Relaxed structures from a DFT study of the aqueous cleavage of the Ge-Ge bond of GeH(GeH3)2-GeH3 (a cluster model of germanium) by HF; 3 further explicit waters

They can include metastable forms and fragments. Learned potentials proposed many of the starting structures.

The reactants' complex (1 F, 4 Ge, 17 H and 3 O atoms, singlet), relaxed in B3LYP-D4 in a continuum of water:
25
pbc="F F F"
Ge -0.423 -3.029 1.367
Ge -1.66 -0.937 1.183
Ge -0.707 0.74 2.675
Ge -1.716 -0.195 -1.141
F 2.616 -0.22 -2.347
O 1.059 2.021 -2.975
O 2.102 0.012 -0.001
O 0.871 2.374 -0.239
H 1.043 -2.812 0.927
H -0.408 -3.552 2.819
H -1.029 -4.125 0.464
H -3.12 -1.192 1.633
H 0.831 0.644 2.712
H -1.231 0.543 4.115
H -1.088 2.166 2.218
H -2.858 -0.909 -1.898
H -0.393 -0.525 -1.857
H -1.956 1.326 -1.239
H 2.4 -0.165 -1.346
H 1.6 1.208 -2.904
H 0.204 1.716 -3.317
H 1.495 -0.682 0.307
H 1.583 0.866 0.03
H 0.843 2.339 -1.227
H -0.057 2.387 0.041

The products' complex (1 F, 4 Ge, 17 H and 3 O atoms, singlet), relaxed in B3LYP-D4 in a continuum of water:
25
pbc="F F F"
Ge 2.284 1.188 -1.804
Ge 2.023 -0.432 0.01
Ge 0.188 -2.045 -0.034
Ge -1.795 0.457 -2.652
F 1.637 0.648 1.47
O -2.064 -0.378 2.671
O -0.949 1.703 1.236
O 0.531 -0.733 3.723
H 1.697 0.609 -3.101
H 3.78 1.498 -2.006
H 1.537 2.475 -1.419
H 3.358 -1.05 0.483
H 0.262 -2.947 1.211
H -1.16 -1.311 -0.068
H 0.343 -2.902 -1.304
H -3.091 -0.007 -1.966
H -0.996 1.352 -1.691
H -0.943 -0.763 -3.033
H -0.403 -0.675 3.42
H -2.141 1.264 -3.917
H -2.211 -1.099 2.04
H -0.014 1.432 1.312
H -1.749 0.374 2.113
H 1.023 -0.276 3.018
H -1.147 1.619 0.289
